Relaxed point defects in Cu2SiSe3 (Cmc21)

Each is one defect in a periodic cell, named by the atoms that it adds and removes. Nearby atoms may have rearranged, and its site needn't be the most stable one. Unless it was free, the lattice is the bulk crystal's, which may come from another functional.

One Se vacancy (Cu24Se35Si12, charge -2), loosely relaxed in r2SCAN:
71
Lattice="-11.5554 0 0 -5.7777 10.075 0 0 0 -12.7983" pbc="T T T"
Cu -7.626 4.474 -12.756
Cu -3.859 4.479 -12.767
Cu -9.639 7.85 -12.759
Cu -9.646 1.118 -12.691
Cu -1.831 1.115 -12.69
Cu -13.419 7.848 -12.747
Se -11.559 4.533 -10.619
Se -5.766 1.112 -10.525
Se -5.761 7.836 -10.531
Se -3.897 4.549 -10.378
Se -7.682 4.556 -10.375
Se -13.46 7.912 -10.365
Se -9.649 7.95 -10.37
Se -9.734 1.266 -10.326
Se -1.809 1.274 -10.328
Si -5.793 5.601 -9.764
Si -11.567 8.959 -9.744
Cu -7.704 2.253 -9.583
Cu -3.848 2.255 -9.578
Cu -9.705 5.685 -9.561
Cu -15.452 9.082 -9.576
Cu -7.658 9.096 -9.575
Cu -13.466 5.637 -9.523
Si -11.555 2.456 -9.38
Se -5.749 5.621 -7.338
Se -11.593 8.942 -7.331
Se -7.66 2.192 -7.176
Se -3.881 2.174 -7.172
Se -13.288 5.302 -7.194
Se -9.753 5.359 -7.216
Se -7.685 8.82 -7.193
Se -15.427 8.894 -7.173
Si -11.46 3.72 -6.757
Si -5.773 1.102 -6.557
Si -5.765 7.829 -6.541
Cu -7.684 4.498 -6.41
Cu -3.795 4.485 -6.395
Cu -13.439 7.574 -6.427
Cu -9.73 7.643 -6.394
Cu -9.513 0.997 -6.251
Cu -2.143 0.849 -6.189
Se -5.778 1.091 -4.139
Se -11.571 4.475 -4.088
Se -5.775 7.82 -4.128
Se -7.69 4.568 -4.004
Se -3.901 4.559 -3.997
Se -13.462 7.892 -4.01
Se -9.681 7.889 -3.998
Se -9.695 1.23 -3.913
Se -1.871 1.222 -3.891
Si -5.8 5.594 -3.356
Si -11.578 8.942 -3.365
Si -11.562 2.377 -3.268
Cu -7.676 2.307 -3.167
Cu -3.92 2.31 -3.156
Cu -13.462 5.615 -3.163
Cu -9.723 5.622 -3.154
Cu -15.461 9.016 -3.166
Cu -7.701 8.989 -3.175
Se -11.538 2.338 -0.883
Se -5.769 5.669 -0.943
Se -11.552 9.026 -0.943
Se -7.663 2.209 -0.771
Se -3.86 2.202 -0.767
Se -13.455 5.608 -0.792
Se -9.628 5.595 -0.787
Se -15.434 8.943 -0.776
Se -7.648 8.951 -0.775
Si -5.76 1.17 -0.137
Si -11.541 4.577 -0.127
Si -5.761 7.887 -0.139

One Se vacancy (Cu24Se35Si12, charge -1, atomic moments summing to 0.7 μB), loosely relaxed in r2SCAN:
71
Lattice="-11.5554 0 0 -5.7777 10.075 0 0 0 -12.7983" pbc="T T T"
Cu -7.631 4.474 -12.758
Cu -3.855 4.491 -12.767
Cu -13.409 7.831 -12.762
Cu -9.637 7.832 -12.77
Cu -9.646 1.134 -12.697
Cu -1.833 1.112 -12.683
Se -11.562 4.528 -10.596
Se -5.762 1.106 -10.526
Se -5.772 7.833 -10.528
Se -7.683 4.547 -10.375
Se -3.905 4.551 -10.38
Se -13.457 7.915 -10.38
Se -9.651 7.937 -10.379
Se -9.722 1.254 -10.31
Se -1.836 1.286 -10.302
Si -5.8 5.602 -9.757
Si -11.564 8.956 -9.749
Cu -7.693 2.247 -9.586
Cu -3.885 2.276 -9.561
Cu -13.474 5.641 -9.553
Cu -9.697 5.67 -9.557
Cu -15.449 9.059 -9.59
Cu -7.677 9.089 -9.595
Si -11.553 2.432 -9.429
Se -5.768 5.618 -7.335
Se -11.574 8.979 -7.334
Se -7.646 2.205 -7.183
Se -3.862 2.195 -7.163
Se -13.361 5.438 -7.197
Se -9.717 5.448 -7.2
Se -7.664 8.822 -7.216
Se -15.427 8.863 -7.199
Si -11.52 4.014 -6.795
Si -5.756 1.129 -6.549
Si -5.764 7.818 -6.529
Cu -7.68 4.487 -6.385
Cu -3.821 4.491 -6.388
Cu -13.431 7.708 -6.391
Cu -9.688 7.736 -6.385
Cu -2.214 0.8 -6.172
Cu -9.328 0.878 -6.212
Se -11.568 4.436 -4.165
Se -5.776 1.08 -4.134
Se -5.79 7.801 -4.126
Se -7.689 4.536 -3.985
Se -3.909 4.54 -3.99
Se -13.467 7.885 -3.988
Se -9.676 7.89 -3.992
Se -9.692 1.188 -3.919
Se -1.897 1.194 -3.893
Si -11.578 8.934 -3.353
Si -11.571 2.318 -3.313
Si -5.804 5.582 -3.346
Cu -7.683 2.265 -3.16
Cu -13.456 5.594 -3.184
Cu -9.73 5.608 -3.184
Cu -15.482 8.984 -3.15
Cu -3.933 2.292 -3.131
Cu -7.701 8.975 -3.143
Se -11.546 2.319 -0.914
Se -5.768 5.669 -0.938
Se -11.544 9.02 -0.941
Se -7.659 2.207 -0.765
Se -13.438 5.587 -0.804
Se -9.636 5.574 -0.804
Se -15.424 8.946 -0.76
Se -7.648 8.943 -0.753
Se -3.852 2.202 -0.746
Si -5.754 1.162 -0.134
Si -11.535 4.545 -0.137
Si -5.753 7.885 -0.13

One Si vacancy (Cu24Se36Si11, charge -4), loosely relaxed in r2SCAN:
71
Lattice="-11.5554 0 0 -5.7777 10.075 0 0 0 -12.7983" pbc="T T T"
Si -11.553 4.558 -12.788
Cu -13.42 7.807 -12.75
Cu -7.664 4.455 -12.7
Cu -3.852 4.466 -12.735
Cu -9.626 7.813 -12.735
Cu -9.552 1.074 -12.615
Cu -1.876 1.058 -12.556
Se -11.601 4.28 -10.593
Se -5.772 1.049 -10.547
Se -5.758 7.852 -10.511
Se -13.44 7.804 -10.357
Se -9.782 1.204 -10.318
Se -1.769 1.283 -10.261
Se -7.729 4.456 -10.317
Se -3.923 4.499 -10.347
Se -9.668 7.816 -10.345
Si -5.841 5.576 -9.812
Si -11.561 8.896 -9.787
Cu -7.774 9.13 -9.664
Cu -7.781 2.083 -9.599
Cu -3.825 2.151 -9.645
Cu -13.383 5.513 -9.576
Cu -9.845 5.523 -9.583
Cu -15.363 9.09 -9.618
Se -11.53 2.356 -7.415
Se -5.784 5.661 -7.368
Se -11.554 9.023 -7.357
Se -7.674 2.169 -7.178
Se -3.841 2.171 -7.208
Se -13.405 5.553 -7.154
Se -9.699 5.563 -7.164
Se -15.434 8.947 -7.174
Se -7.638 8.95 -7.201
Si -5.746 1.179 -6.578
Si -5.762 7.876 -6.582
Si -11.54 4.371 -6.51
Cu -7.673 4.461 -6.427
Cu -3.854 4.456 -6.421
Cu -13.425 7.824 -6.385
Cu -9.625 7.843 -6.403
Cu -9.762 1.191 -6.327
Cu -1.721 1.166 -6.342
Se -5.779 1.063 -4.136
Se -11.556 4.443 -4.085
Se -5.787 7.779 -4.127
Se -1.882 1.182 -3.952
Se -7.676 4.528 -4.006
Se -3.917 4.525 -4.001
Se -13.451 7.895 -3.981
Se -9.673 7.896 -3.995
Se -9.692 1.179 -3.94
Si -5.801 5.579 -3.322
Si -11.565 8.94 -3.331
Si -11.572 2.254 -3.22
Cu -7.682 2.251 -3.168
Cu -3.923 2.259 -3.151
Cu -13.481 5.606 -3.175
Cu -9.685 5.632 -3.158
Cu -15.487 8.974 -3.158
Cu -7.687 8.969 -3.144
Se -11.541 2.303 -0.864
Se -5.787 5.632 -0.907
Se -11.546 8.996 -0.924
Se -7.637 2.191 -0.786
Se -3.847 2.175 -0.769
Se -13.444 5.566 -0.803
Se -9.658 5.558 -0.787
Se -15.427 8.915 -0.783
Se -7.642 8.924 -0.765
Si -5.743 1.149 -0.13
Si -5.751 7.875 -0.097

One Si vacancy (Cu24Se36Si11, charge -3, atomic moments summing to 0.8 μB), loosely relaxed in r2SCAN:
71
Lattice="-11.5554 0 0 -5.7777 10.075 0 0 0 -12.7983" pbc="T T T"
Si -11.547 4.58 -12.794
Cu -13.422 7.814 -12.753
Cu -9.618 1.104 -12.65
Cu -7.656 4.473 -12.719
Cu -3.851 4.468 -12.735
Cu -9.625 7.823 -12.748
Cu -1.838 1.099 -12.619
Se -11.573 4.294 -10.593
Se -5.757 1.077 -10.524
Se -5.788 7.78 -10.523
Se -13.456 7.847 -10.359
Se -9.677 7.847 -10.358
Se -9.781 1.135 -10.343
Se -1.758 1.225 -10.317
Se -7.726 4.467 -10.329
Se -3.88 4.506 -10.342
Si -5.819 5.536 -9.784
Si -11.565 8.914 -9.76
Cu -7.788 2.085 -9.604
Cu -3.795 2.155 -9.594
Cu -13.344 5.558 -9.581
Cu -9.834 5.562 -9.576
Cu -15.435 9.025 -9.599
Cu -7.749 9.097 -9.649
Se -11.534 2.349 -7.417
Se -5.794 5.645 -7.353
Se -11.565 9.012 -7.342
Se -7.681 2.166 -7.175
Se -3.842 2.179 -7.169
Se -13.41 5.543 -7.161
Se -9.697 5.569 -7.163
Se -15.434 8.937 -7.158
Se -7.645 8.94 -7.192
Si -5.754 1.167 -6.57
Si -5.765 7.868 -6.578
Si -11.538 4.375 -6.519
Cu -7.69 4.456 -6.408
Cu -3.86 4.472 -6.4
Cu -13.432 7.8 -6.368
Cu -9.632 7.843 -6.388
Cu -9.766 1.187 -6.325
Cu -1.714 1.154 -6.334
Se -5.779 1.073 -4.136
Se -11.555 4.441 -4.098
Se -5.787 7.783 -4.138
Se -7.684 4.525 -3.994
Se -3.908 4.528 -3.99
Se -13.455 7.893 -3.971
Se -9.672 7.896 -3.985
Se -9.688 1.176 -3.941
Se -1.885 1.176 -3.949
Si -11.571 2.253 -3.252
Si -5.802 5.577 -3.34
Si -11.567 8.941 -3.339
Cu -7.688 2.25 -3.155
Cu -3.917 2.262 -3.152
Cu -13.473 5.605 -3.172
Cu -9.693 5.631 -3.159
Cu -15.489 8.974 -3.158
Cu -7.684 8.968 -3.146
Se -11.535 2.333 -0.898
Se -5.773 5.632 -0.923
Se -11.546 9.005 -0.929
Se -7.652 2.195 -0.767
Se -3.842 2.18 -0.766
Se -13.445 5.572 -0.799
Se -9.652 5.568 -0.789
Se -15.43 8.915 -0.779
Se -7.638 8.929 -0.765
Si -5.746 1.155 -0.135
Si -5.755 7.862 -0.122

One interstitial Se atom (Cu24Se37Si12, charge -2), loosely relaxed in r2SCAN:
73
Lattice="-11.5554 0 0 -5.7777 10.075 0 0 0 -12.7983" pbc="T T T"
Cu -7.714 4.484 -12.759
Si -11.643 4.484 -12.71
Cu -13.502 7.85 -12.712
Cu -2.335 0.674 -12.147
Se -13.028 2.843 -11.805
Se -5.919 1.141 -10.564
Se -9.861 1.258 -10.472
Se -5.77 7.749 -10.523
Se -9.799 7.989 -10.485
Se -3.786 4.488 -10.379
Se -7.621 4.575 -10.362
Se -11.208 4.777 -10.261
Se -13.551 7.959 -10.337
Si -11.81 2.401 -9.946
Se -2.008 0.757 -9.759
Cu -7.868 2.275 -9.66
Si -5.682 5.531 -9.741
Si -11.654 9.014 -9.745
Cu -3.965 2.169 -9.607
Cu -13.34 5.676 -9.56
Cu -15.554 9.117 -9.613
Cu -9.346 5.925 -9.376
Cu -7.769 8.444 -9.366
Se -11.544 2.377 -7.394
Se -7.657 2.241 -7.255
Se -5.737 5.61 -7.309
Se -11.548 9.047 -7.332
Se -3.907 2.234 -7.169
Se -13.421 5.596 -7.165
Se -15.463 8.888 -7.229
Se -9.595 5.65 -7.044
Se -7.644 8.831 -7.032
Cu -9.646 1.12 -6.557
Si -5.783 1.194 -6.554
Si -11.508 4.531 -6.561
Cu -1.827 1.128 -6.477
Si -5.734 7.8 -6.487
Cu -13.425 7.867 -6.389
Cu -7.617 4.449 -6.318
Cu -3.833 4.485 -6.321
Cu -9.695 7.896 -6.227
Se -9.55 1.084 -4.19
Se -11.504 4.43 -4.213
Se -5.753 1.099 -4.141
Se -1.824 1.183 -4.094
Se -5.745 7.764 -4.074
Se -13.438 7.887 -4.006
Se -7.673 4.548 -3.937
Se -3.849 4.529 -3.935
Se -9.672 7.907 -3.864
Si -11.406 2.181 -3.534
Si -5.764 5.552 -3.295
Si -11.59 8.966 -3.323
Cu -7.692 2.245 -3.2
Cu -3.826 2.232 -3.194
Cu -13.383 5.619 -3.174
Cu -15.44 8.98 -3.164
Cu -7.647 9.048 -3.177
Cu -9.729 5.61 -3.083
Se -11.383 2.364 -1.338
Se -5.782 5.603 -0.898
Se -11.652 9.009 -0.926
Se -3.982 2.072 -0.813
Se -7.782 2.222 -0.814
Se -13.426 5.666 -0.808
Se -15.477 8.919 -0.781
Se -7.65 8.933 -0.776
Se -9.729 5.55 -0.712
Si -5.91 1.161 -0.193
Cu -9.661 7.841 -0.075
Si -5.784 7.835 -0.13
Cu -9.774 1.134 -0.048
Cu -3.799 4.428 -0.045

One interstitial Se atom (Cu24Se37Si12, charge -1, atomic moments summing to 0.8 μB), loosely relaxed in r2SCAN:
73
Lattice="-11.5554 0 0 -5.7777 10.075 0 0 0 -12.7983" pbc="T T T"
Si -11.614 4.475 -12.768
Cu -7.699 4.485 -12.766
Cu -13.485 7.857 -12.732
Cu -2.325 0.797 -12.216
Se -13.027 2.921 -11.692
Se -5.888 1.144 -10.553
Se -9.838 1.248 -10.473
Se -5.774 7.758 -10.517
Se -9.803 7.985 -10.51
Se -7.63 4.568 -10.371
Se -13.553 7.955 -10.352
Se -3.82 4.509 -10.347
Se -11.214 4.795 -10.281
Si -11.755 2.379 -9.89
Se -1.995 0.739 -9.812
Cu -7.848 2.272 -9.655
Si -5.715 5.549 -9.725
Si -11.663 9.01 -9.748
Cu -3.941 2.176 -9.57
Cu -13.345 5.679 -9.554
Cu -15.549 9.107 -9.594
Cu -9.342 5.947 -9.389
Cu -7.787 8.455 -9.382
Se -11.542 2.346 -7.392
Se -7.655 2.23 -7.256
Se -5.745 5.611 -7.303
Se -11.557 9.032 -7.342
Se -3.899 2.223 -7.153
Se -13.443 5.589 -7.161
Se -15.466 8.893 -7.216
Se -9.611 5.599 -7.063
Se -7.677 8.818 -7.041
Si -5.784 1.176 -6.555
Si -11.537 4.518 -6.567
Cu -9.636 1.118 -6.518
Cu -1.831 1.105 -6.483
Si -5.748 7.809 -6.495
Cu -13.432 7.861 -6.381
Cu -7.614 4.439 -6.322
Cu -3.845 4.475 -6.311
Cu -9.726 7.845 -6.249
Se -9.57 1.095 -4.153
Se -11.515 4.422 -4.214
Se -5.752 1.096 -4.142
Se -1.829 1.164 -4.098
Se -5.749 7.765 -4.085
Se -13.447 7.883 -4.001
Se -7.673 4.535 -3.944
Se -3.857 4.516 -3.929
Se -9.673 7.898 -3.884
Si -11.434 2.182 -3.521
Si -5.769 5.553 -3.304
Si -11.59 8.959 -3.339
Cu -7.692 2.237 -3.198
Cu -3.816 2.218 -3.194
Cu -13.398 5.612 -3.176
Cu -15.449 8.979 -3.161
Cu -7.653 9.033 -3.177
Cu -9.723 5.607 -3.118
Se -11.467 2.34 -1.292
Se -5.78 5.621 -0.902
Se -11.625 9.01 -0.936
Se -3.952 2.127 -0.804
Se -7.741 2.223 -0.812
Se -13.409 5.661 -0.813
Se -15.471 8.937 -0.778
Se -7.646 8.944 -0.772
Se -9.707 5.538 -0.748
Si -5.875 1.152 -0.174
Cu -9.766 1.17 -0.063
Cu -9.643 7.824 -0.098
Si -5.772 7.845 -0.127
Cu -3.792 4.478 -0.007

One interstitial Si atom (Cu24Se36Si13, charge +2), loosely relaxed in r2SCAN:
73
Lattice="-11.5554 0 0 -5.7777 10.075 0 0 0 -12.7983" pbc="T T T"
Cu -9.637 1.105 -12.751
Cu -1.811 1.052 -12.782
Cu -9.645 7.82 -12.764
Cu -7.679 4.449 -12.746
Cu -13.421 7.852 -12.733
Si -2.444 3.065 -11.708
Se -5.724 1.089 -10.505
Se -11.538 4.413 -10.514
Se -5.794 7.806 -10.508
Se -9.625 1.147 -10.367
Se -7.753 4.507 -10.364
Se -3.996 4.644 -10.36
Se -9.727 7.841 -10.387
Se -13.486 7.902 -10.356
Se -1.8 0.956 -10.284
Si -11.476 2.198 -9.662
Cu -3.71 2.342 -9.661
Si -11.591 8.926 -9.71
Cu -13.455 5.599 -9.58
Si -5.967 5.642 -9.645
Cu -7.641 2.236 -9.538
Cu -9.722 5.619 -9.496
Cu -15.496 8.982 -9.513
Cu -7.742 8.712 -9.448
Se -11.56 2.255 -7.291
Se -5.828 5.631 -7.27
Se -11.565 8.991 -7.324
Se -7.661 2.187 -7.168
Se -3.889 2.218 -7.228
Se -13.438 5.557 -7.193
Se -9.67 5.545 -7.137
Se -15.445 8.899 -7.143
Se -7.689 8.908 -7.112
Si -5.765 1.137 -6.558
Si -11.56 4.495 -6.536
Si -5.778 7.859 -6.506
Cu -1.915 1.118 -6.37
Cu -3.858 4.472 -6.381
Cu -13.426 7.802 -6.352
Cu -9.634 1.094 -6.346
Cu -7.681 4.425 -6.317
Cu -9.681 7.81 -6.342
Se -5.77 1.085 -4.144
Se -11.575 4.429 -4.139
Se -5.787 7.79 -4.113
Se -9.671 1.147 -3.967
Se -1.906 1.149 -3.982
Se -3.912 4.558 -3.994
Se -13.477 7.894 -3.97
Se -9.687 7.876 -3.963
Se -7.706 4.513 -3.946
Si -11.569 2.209 -3.388
Si -5.823 5.578 -3.352
Si -11.581 8.939 -3.359
Cu -3.883 2.302 -3.283
Cu -7.689 2.237 -3.173
Cu -13.478 5.614 -3.203
Cu -9.717 5.616 -3.171
Cu -7.702 8.96 -3.183
Cu -15.488 8.97 -3.14
Se -11.505 2.295 -0.974
Se -5.837 5.661 -0.931
Se -11.546 8.991 -0.931
Se -7.664 2.2 -0.782
Se -3.937 2.152 -0.841
Se -13.411 5.623 -0.826
Se -9.658 5.562 -0.789
Se -15.438 8.914 -0.758
Se -7.668 8.895 -0.794
Si -5.844 1.084 -0.088
Si -11.534 4.514 -0.149
Cu -3.886 4.551 -0.063
Si -5.768 7.867 -0.129

One interstitial Si atom (Cu24Se36Si13, charge +1, atomic moments summing to 0.7 μB), relaxed in r2SCAN:
73
Lattice="-11.5554 0 0 -5.7777 10.075 0 0 0 -12.7983" pbc="T T T"
Cu -9.637 1.112 -12.79
Si -11.808 4.338 -12.797
Cu -9.714 7.668 -12.785
Cu -7.787 4.473 -12.736
Cu -13.433 7.914 -12.725
Si -2.266 3.174 -11.795
Se -5.707 1.098 -10.526
Se -5.785 7.856 -10.515
Se -9.594 1.2 -10.396
Se -7.717 4.552 -10.35
Se -3.977 4.642 -10.383
Se -9.712 7.889 -10.4
Se -1.743 1.026 -10.315
Se -11.408 4.51 -10.328
Se -13.468 7.883 -10.346
Si -11.43 2.273 -9.651
Cu -3.696 2.344 -9.727
Si -5.911 5.676 -9.652
Si -11.588 8.943 -9.717
Cu -7.61 2.27 -9.563
Cu -13.441 5.54 -9.567
Cu -15.46 9.025 -9.562
Cu -7.732 8.771 -9.474
Cu -9.582 5.735 -9.391
Se -3.875 2.225 -7.267
Se -11.526 2.259 -7.287
Se -5.826 5.643 -7.261
Se -11.562 9.006 -7.323
Se -7.64 2.206 -7.182
Se -13.444 5.552 -7.166
Se -15.451 8.872 -7.184
Se -7.697 8.899 -7.128
Se -9.649 5.565 -7.045
Si -5.743 1.155 -6.573
Si -11.556 4.495 -6.509
Si -5.786 7.857 -6.502
Cu -9.593 1.057 -6.405
Cu -1.906 1.117 -6.43
Cu -3.875 4.463 -6.368
Cu -13.424 7.814 -6.359
Cu -7.654 4.423 -6.272
Cu -9.69 7.846 -6.289
Se -5.765 1.074 -4.159
Se -11.586 4.383 -4.129
Se -5.796 7.786 -4.104
Se -9.625 1.12 -4.034
Se -1.889 1.105 -4.048
Se -3.924 4.534 -3.982
Se -13.477 7.893 -3.982
Se -7.735 4.52 -3.905
Se -9.7 7.842 -3.914
Si -11.54 2.136 -3.424
Si -11.587 8.935 -3.355
Cu -3.851 2.253 -3.298
Si -5.834 5.566 -3.336
Cu -7.677 2.227 -3.17
Cu -13.48 5.609 -3.205
Cu -15.485 8.97 -3.157
Cu -7.713 8.951 -3.163
Cu -9.777 5.586 -3.074
Se -11.54 2.171 -1.075
Se -3.918 2.179 -0.876
Se -5.893 5.648 -0.918
Se -11.545 9.003 -0.932
Se -7.65 2.214 -0.78
Se -13.486 5.702 -0.842
Se -7.742 8.837 -0.773
Se -15.472 8.913 -0.774
Se -9.863 5.403 -0.712
Si -5.814 1.108 -0.108
Cu -3.895 4.56 -0.079
Si -5.803 7.865 -0.13
Cu -1.878 1.027 -0.003

Se in place of one Cu atom (Cu23Se37Si12, charge +1), loosely relaxed in r2SCAN:
72
Lattice="-11.5554 0 0 -5.7777 10.075 0 0 0 -12.7983" pbc="T T T"
Cu -1.773 1.131 -12.78
Cu -7.698 4.469 -12.764
Cu -3.866 4.468 -12.773
Cu -9.633 7.833 -12.78
Cu -13.335 7.75 -12.735
Se -9.131 0.724 -12.243
Se -11.544 4.436 -10.572
Se -5.744 1.091 -10.535
Se -5.779 7.798 -10.544
Se -1.889 1.154 -10.399
Se -3.893 4.527 -10.387
Se -7.687 4.566 -10.383
Se -13.443 7.85 -10.372
Se -9.684 7.895 -10.391
Se -9.616 1.21 -9.897
Si -11.652 2.287 -9.684
Si -5.78 5.581 -9.736
Si -11.575 8.943 -9.738
Cu -3.893 2.267 -9.558
Cu -13.449 5.579 -9.57
Cu -9.719 5.642 -9.56
Cu -7.697 8.961 -9.579
Cu -7.513 2.374 -9.472
Cu -15.452 8.888 -9.537
Se -11.61 2.31 -7.293
Se -5.785 5.629 -7.332
Se -11.557 9.005 -7.334
Se -3.874 2.2 -7.177
Se -13.448 5.579 -7.19
Se -9.665 5.56 -7.182
Se -7.662 8.915 -7.201
Se -7.635 2.229 -7.11
Se -15.441 8.891 -7.148
Si -5.749 1.141 -6.529
Si -11.563 4.536 -6.535
Si -5.787 7.845 -6.55
Cu -9.659 1.118 -6.419
Cu -1.891 1.078 -6.355
Cu -3.859 4.471 -6.376
Cu -13.413 7.822 -6.355
Cu -9.638 7.833 -6.379
Cu -7.661 4.493 -6.319
Se -5.821 1.088 -4.12
Se -11.595 4.473 -4.149
Se -5.828 7.781 -4.149
Se -9.759 1.199 -4.03
Se -1.951 1.162 -3.986
Se -3.924 4.528 -3.987
Se -13.483 7.9 -3.977
Se -9.691 7.906 -3.993
Se -7.734 4.53 -3.941
Si -11.657 2.269 -3.356
Si -5.822 5.566 -3.35
Si -11.588 8.947 -3.352
Cu -15.523 9.028 -3.258
Cu -7.795 2.241 -3.195
Cu -3.946 2.264 -3.175
Cu -13.506 5.625 -3.174
Cu -9.744 5.66 -3.162
Cu -7.709 8.972 -3.155
Se -11.529 2.318 -1.013
Se -5.807 5.6 -0.937
Se -15.39 8.628 -0.931
Se -11.543 9.004 -0.939
Se -7.551 2.226 -0.829
Se -3.804 2.207 -0.79
Se -13.443 5.544 -0.795
Se -9.679 5.57 -0.787
Se -7.641 8.931 -0.776
Si -11.563 4.476 -0.203
Si -5.652 1.13 -0.137
Si -5.803 7.801 -0.149

Cu in place of one Se atom (Cu25Se35Si12, charge +1), relaxed in r2SCAN:
72
Lattice="-11.5554 0 0 -5.7777 10.075 0 0 0 -12.7983" pbc="T T T"
Cu -13.423 7.813 -12.758
Cu -9.651 7.825 -12.761
Cu -7.641 4.467 -12.745
Cu -3.874 4.474 -12.735
Se -5.794 1.068 -10.551
Se -5.793 7.788 -10.561
Se -11.562 4.345 -10.502
Se -9.693 1.119 -10.442
Se -1.93 1.145 -10.446
Se -7.715 4.51 -10.362
Se -3.905 4.525 -10.356
Se -13.459 7.813 -10.377
Se -9.703 7.834 -10.376
Si -5.82 5.565 -9.764
Si -11.592 8.918 -9.772
Cu -7.726 8.978 -9.656
Si -11.592 2.105 -9.597
Cu -7.74 2.201 -9.604
Cu -3.912 2.229 -9.598
Cu -15.445 8.965 -9.643
Cu -13.429 5.543 -9.501
Cu -9.747 5.586 -9.49
Se -11.599 9.035 -7.357
Cu -11.558 2.235 -7.29
Se -5.781 5.666 -7.339
Se -7.662 8.92 -7.261
Se -3.88 2.247 -7.206
Se -7.677 2.266 -7.209
Se -15.455 8.949 -7.25
Se -13.417 5.542 -7.124
Se -9.716 5.565 -7.117
Si -5.777 1.178 -6.565
Si -5.785 7.87 -6.553
Si -11.55 4.362 -6.446
Cu -7.69 4.535 -6.36
Cu -3.861 4.506 -6.362
Cu -13.488 7.828 -6.393
Cu -9.683 7.886 -6.379
Cu -9.499 1.022 -6.321
Cu -2.062 0.973 -6.287
Se -5.786 1.118 -4.148
Se -5.805 7.848 -4.147
Se -9.704 1.244 -3.986
Se -1.903 1.252 -3.965
Se -11.576 4.562 -4.035
Se -7.702 4.574 -3.971
Se -3.912 4.581 -3.97
Se -13.495 7.938 -3.998
Se -9.69 7.92 -3.996
Si -11.595 8.969 -3.355
Si -11.583 2.342 -3.326
Si -5.813 5.62 -3.343
Cu -7.69 2.293 -3.183
Cu -3.943 2.32 -3.161
Cu -7.723 9.039 -3.185
Cu -15.504 9.054 -3.166
Cu -13.517 5.69 -3.115
Cu -9.677 5.683 -3.104
Se -11.553 2.3 -0.942
Se -5.773 5.654 -0.939
Se -11.559 9.005 -0.947
Se -7.658 2.218 -0.799
Se -3.884 2.217 -0.784
Se -15.428 8.914 -0.788
Se -7.677 8.917 -0.799
Se -9.659 5.549 -0.735
Se -13.446 5.554 -0.745
Si -5.77 1.145 -0.158
Si -5.776 7.866 -0.157
Si -11.551 4.5 -0.075
Cu -9.632 1.109 -0.014
Cu -1.876 1.101 -0.024

Cu in place of one Se atom (Cu25Se35Si12, charge -1), loosely relaxed in r2SCAN:
72
Lattice="-11.5554 0 0 -5.7777 10.075 0 0 0 -12.7983" pbc="T T T"
Cu -7.608 4.462 -12.715
Cu -3.856 4.465 -12.727
Cu -13.386 7.826 -12.726
Cu -9.639 7.823 -12.727
Se -5.791 1.049 -10.554
Se -5.779 7.769 -10.557
Se -9.68 1.092 -10.491
Se -1.954 1.093 -10.502
Se -11.577 4.279 -10.485
Se -7.706 4.494 -10.335
Se -3.903 4.509 -10.347
Se -13.44 7.794 -10.345
Se -9.704 7.806 -10.345
Si -5.813 5.554 -9.756
Si -11.579 8.908 -9.754
Si -11.61 1.977 -9.577
Cu -7.748 2.178 -9.594
Cu -3.897 2.211 -9.6
Cu -15.437 8.956 -9.639
Cu -7.715 8.952 -9.64
Cu -13.429 5.516 -9.483
Cu -9.776 5.54 -9.481
Cu -11.539 2.275 -7.353
Se -5.755 5.673 -7.337
Se -11.561 9.027 -7.336
Se -7.664 2.253 -7.197
Se -3.863 2.259 -7.201
Se -7.645 8.941 -7.241
Se -15.443 8.957 -7.238
Se -13.342 5.549 -7.1
Se -9.703 5.551 -7.098
Si -5.757 1.174 -6.578
Si -5.767 7.885 -6.562
Si -11.501 4.278 -6.371
Cu -7.658 4.536 -6.379
Cu -3.808 4.549 -6.384
Cu -13.46 7.833 -6.381
Cu -9.645 7.839 -6.375
Cu -9.51 1.039 -6.306
Cu -2.016 1.023 -6.291
Se -5.77 1.116 -4.162
Se -5.776 7.834 -4.154
Se -9.673 1.249 -3.957
Se -1.87 1.248 -3.954
Se -11.568 4.559 -3.972
Se -7.693 4.589 -3.977
Se -3.895 4.582 -3.985
Se -13.464 7.935 -3.98
Se -9.667 7.924 -3.98
Si -11.569 8.973 -3.356
Si -11.554 2.342 -3.298
Si -5.797 5.61 -3.344
Cu -7.66 2.318 -3.182
Cu -3.917 2.318 -3.183
Cu -15.479 9.039 -3.184
Cu -7.68 9.023 -3.194
Cu -13.523 5.688 -3.087
Cu -9.664 5.691 -3.071
Se -11.553 2.279 -0.924
Se -5.757 5.634 -0.934
Se -11.536 9.003 -0.94
Se -7.643 2.215 -0.797
Se -3.881 2.209 -0.8
Se -15.414 8.873 -0.806
Se -7.659 8.87 -0.815
Se -9.647 5.535 -0.697
Se -13.422 5.555 -0.712
Si -5.76 1.144 -0.16
Si -5.756 7.847 -0.159
Cu -9.617 1.083 -0.054
Cu -1.881 1.061 -0.06
Si -11.539 4.476 -0.036
